Relaxed crystal structures

Ca5Lu2O8 (Immm), relaxed in r2SCAN:
{"group": "Immm", "cell": {"a": 6.735, "b": 6.663, "c": 9.581}, "sites": [["Lu", "2c", 0.5, 0.5, 0], ["Lu", "2b", 0, 0.5, 0.5], ["Ca", "2d", 0.5, 0, 0.5], ["Ca", "8k", 0.25, 0.25, 0.25], ["O", "8n", 0.2762, 0.2577, 0], ["O", "4i", 0, 0, 0.2723], ["O", "4j", 0.5, 0, 0.2406]]}

Ca3Lu2O6 (C2/m), relaxed in r2SCAN:
{"group": "C2/m", "cell": {"a": 5.832, "b": 10.008, "c": 5.754, "beta": 109.83}, "sites": [["Lu", "4g", 0, 0.1694, 0], ["Ca", "2c", 0, 0, 0.5], ["Ca", "4h", 0, 0.6557, 0.5], ["O", "4i", 0.2111, 0, 0.2439], ["O", "8j", 0.2703, 0.313, 0.2454]]}

Lu2Mg3O6 (C2/m), relaxed in r2SCAN:
{"group": "C2/m", "cell": {"a": 5.453, "b": 9.303, "c": 5.444, "beta": 110.17}, "sites": [["Lu", "4g", 0, 0.169, 0], ["Mg", "2c", 0, 0, 0.5], ["Mg", "4h", 0, 0.6582, 0.5], ["O", "4i", 0.2351, 0, 0.2808], ["O", "8j", 0.2721, 0.3199, 0.266]]}

Lu2Mg5O8 (I4/mmm), relaxed in r2SCAN:
{"group": "I4/mmm", "cell": {"a": 6.129, "c": 8.915}, "sites": [["Lu", "4c", 0, 0.5, 0], ["Mg", "2b", 0, 0, 0.5], ["Mg", "8f", 0.25, 0.25, 0.25], ["O", "8h", 0.2625, 0.2625, 0], ["O", "4e", 0, 0, 0.2669], ["O", "4d", 0, 0.5, 0.25]]}

Lu2Mn3O6 (P-1), relaxed in r2SCAN:
{"group": "P-1", "cell": {"a": 5.442, "b": 5.632, "c": 5.688, "alpha": 100.67, "beta": 105.84, "gamma": 114.87}, "sites": [["Lu", "2i", 0.1815, 0.8286, 0.5269], ["Mn", "1a", 0, 0, 0], ["Mn", "2i", 0.3077, 0.6017, 0.0481], ["O", "2i", 0.0424, 0.414, 0.2532], ["O", "2i", 0.2308, 0.2207, 0.7751], ["O", "2i", 0.3603, 0.9961, 0.2489]]}

Lu2Mg3O6 (C2/m), relaxed in PBE0:
{"group": "C2/m", "cell": {"a": 5.477, "b": 9.316, "c": 5.461, "beta": 110.38}, "sites": [["Lu", "4g", 0, 0.1692, 0], ["Mg", "2c", 0, 0, 0.5], ["Mg", "4h", 0, 0.6584, 0.5], ["O", "4i", 0.2344, 0, 0.2823], ["O", "8j", 0.2737, 0.3191, 0.2655]]}

Lu2Mg3O6 (C2/c), relaxed in r2SCAN:
{"group": "C2/c", "cell": {"a": 5.389, "b": 9.411, "c": 10.39, "beta": 100.36}, "sites": [["Lu", "4e", 0, 0.4174, 0.25], ["Lu", "4e", 0, 0.748, 0.25], ["Mg", "8f", 0.2377, 0.0788, -0.0008], ["Mg", "4d", 0.25, 0.25, 0.5], ["O", "8f", 0.135, 0.266, 0.1166], ["O", "8f", 0.0944, 0.5844, 0.117], ["O", "8f", 0.1318, 0.9049, 0.11]]}

Lu2Mg3O6 (Fddd), relaxed in r2SCAN:
{"group": "Fddd", "origin": 2, "cell": {"a": 6.28, "b": 8.838, "c": 18.703}, "sites": [["Lu", "16g", 0.125, 0.125, 0.2929], ["Mg", "16g", 0.125, 0.125, 0.4572], ["Mg", "8b", 0.125, 0.125, 0.625], ["O", "16f", 0.125, 0.3976, 0.125], ["O", "32h", 0.3927, 0.125, 0.215]]}

Lu2Mg3O6 (R3m), relaxed in r2SCAN:
{"group": "R3m", "cell": {"a": 3.476, "c": 41.521}, "sites": [["Lu", "3a", 0, 0, 0], ["Lu", "3a", 0, 0, 0.1401], ["Mg", "3a", 0, 0, 0.7392], ["Mg", "3a", 0, 0, 0.8711], ["Mg", "3a", 0, 0, 0.2623], ["O", "3a", 0, 0, 0.6931], ["O", "3a", 0, 0, 0.0874], ["O", "3a", 0, 0, 0.8107], ["O", "3a", 0, 0, 0.194], ["O", "3a", 0, 0, 0.9182], ["O", "3a", 0, 0, 0.3096]]}

Lu2Mg3O6 (Cmc21), relaxed in r2SCAN:
{"group": "Cmc2_1", "cell": {"a": 3.078, "b": 10.096, "c": 15.482}, "sites": [["Lu", "4a", 0, 0.8441, 0.253], ["Lu", "4a", 0, 0.0913, 0.1199], ["Mg", "4a", 0, 0.1016, 0.3597], ["Mg", "4a", 0, 0.3573, 0.0243], ["Mg", "4a", 0, 0.3685, 0.4402], ["O", "4a", 0, 0.7192, 0.0618], ["O", "4a", 0, 0.7349, 0.4017], ["O", "4a", 0, -0.0096, 0.9867], ["O", "4a", 0, 0.1917, 0.2416], ["O", "4a", 0, 0.4416, 0.1505], ["O", "4a", 0, 0.4608, 0.3276]]}

Lu2Mg3O6 (Cmc21), relaxed in r2SCAN:
{"group": "Cmc2_1", "cell": {"a": 3.061, "b": 10.158, "c": 15.651}, "sites": [["Lu", "4a", 0, 0.8539, 0.25], ["Lu", "4a", 0, 0.3581, 0.0335], ["Mg", "4a", 0, 0.0994, 0.1313], ["Mg", "4a", 0, 0.1082, 0.3523], ["Mg", "4a", 0, 0.3737, 0.4414], ["O", "4a", 0, 0.7121, 0.0683], ["O", "4a", 0, 0.7384, 0.4034], ["O", "4a", 0, -0.0062, 0.9866], ["O", "4a", 0, 0.2028, 0.2398], ["O", "4a", 0, 0.4583, 0.1554], ["O", "4a", 0, 0.4671, 0.3299]]}

Lu2Mg2O5 (Cmcm), relaxed in r2SCAN:
{"group": "Cmcm", "cell": {"a": 3.067, "b": 10.178, "c": 13.186}, "sites": [["Lu", "4a", 0, 0, 0], ["Lu", "4c", 0, 0.4905, 0.25], ["Mg", "8f", 0, 0.2582, 0.6167], ["O", "4c", 0, 0.84, 0.25], ["O", "8f", 0, 0.0997, 0.1467], ["O", "8f", 0, 0.3605, 0.0524]]}
